Relaxed point defects in Te2Sr8SbBi3 (Pm)

Each is one defect in a periodic cell, named by the atoms that it adds and removes. Nearby atoms may have rearranged, and its site needn't be the most stable one. Unless it was free, the lattice is the bulk crystal's, which may come from another functional.

One Te vacancy (Bi18Sb6Sr48Te11), relaxed in r2SCAN+rVV10:
83
Lattice="-13.4399 0 8.4058 26.892 0 0.0184 13.4338 14.9807 -16.8207" pbc="T T T"
Bi 10.992 12.487 -13.341
Bi 24.334 12.5 -13.321
Bi 16.015 12.499 -11.891
Bi 29.367 12.488 -11.868
Sr 6.092 12.485 -10.479
Sr 12.856 12.483 -10.537
Sr 19.451 12.522 -10.475
Sr 26.207 12.533 -10.517
Sr 16.406 9.981 -9.613
Sr 29.849 10.005 -9.608
Bi 9.225 12.472 -9.148
Bi 22.606 12.509 -9.137
Te 13.449 9.981 -8.397
Te 26.895 10.025 -8.389
Sb 17.655 7.485 -7.695
Sb 31.101 7.496 -7.686
Sb 4.258 12.508 -7.676
Sb 17.632 12.473 -7.667
Sr 10.489 9.978 -7.168
Sr 23.938 10.002 -7.154
Sr 7.288 7.499 -6.34
Sr 14.088 7.468 -6.289
Sr 20.734 7.481 -6.331
Sr 27.534 7.513 -6.28
Sr 0.706 12.532 -6.296
Sr 7.368 12.526 -6.337
Sr 14.055 12.481 -6.27
Sr 20.713 12.485 -6.341
Sr 17.243 4.993 -5.472
Sr 3.797 9.987 -5.481
Sr 17.214 9.984 -5.457
Sr 30.66 4.996 -5.448
Bi 10.967 7.494 -4.914
Bi 24.413 7.486 -4.904
Te 6.714 4.994 -4.206
Te 20.161 4.968 -4.195
Te 6.715 10.013 -4.205
Te 20.16 9.987 -4.197
Bi 2.52 7.495 -3.484
Bi 15.966 7.486 -3.475
Sr 9.675 4.999 -2.975
Sr 23.094 4.999 -2.95
Sr -3.771 9.982 -2.984
Sr 9.648 9.982 -2.959
Sr 26.213 2.448 -2.102
Sr 6.098 2.496 -2.064
Sr 12.862 2.498 -2.122
Sr 19.457 2.459 -2.06
Sr -0.604 7.47 -2.117
Sr 6.071 7.498 -2.079
Sr 12.842 7.511 -2.108
Sr 19.517 7.482 -2.069
Sr 2.963 4.976 -1.212
Sr 16.412 5 -1.198
Bi 9.231 2.508 -0.733
Bi 22.612 2.472 -0.722
Bi -4.244 7.486 -0.712
Bi 9.202 7.495 -0.703
Te 0.008 0 0.007
Te 13.458 0 0.02
Te 0.009 4.956 0.007
Te 13.455 4.999 0.018
Sb 4.264 2.473 0.739
Sb 17.638 2.507 0.748
Sr 10.481 0 1.225
Sr 23.94 0 1.244
Sr -2.948 4.979 1.243
Sr 10.495 5.002 1.247
Sr 0.712 2.448 2.119
Sr 7.374 2.454 2.078
Sr 14.061 2.5 2.145
Sr 20.719 2.495 2.074
Sr 4.055 0 3.043
Sr 17.211 0 2.965
Bi -2.442 2.493 3.48
Bi 10.9 2.481 3.5
Te 20.164 0 4.219
Bi 2.582 2.482 4.929
Bi 15.933 2.492 4.953
Sr 9.391 0 5.342
Sr -3.761 0 5.423
Sr -10.47 0 7.216
Sr 2.99 0 7.225
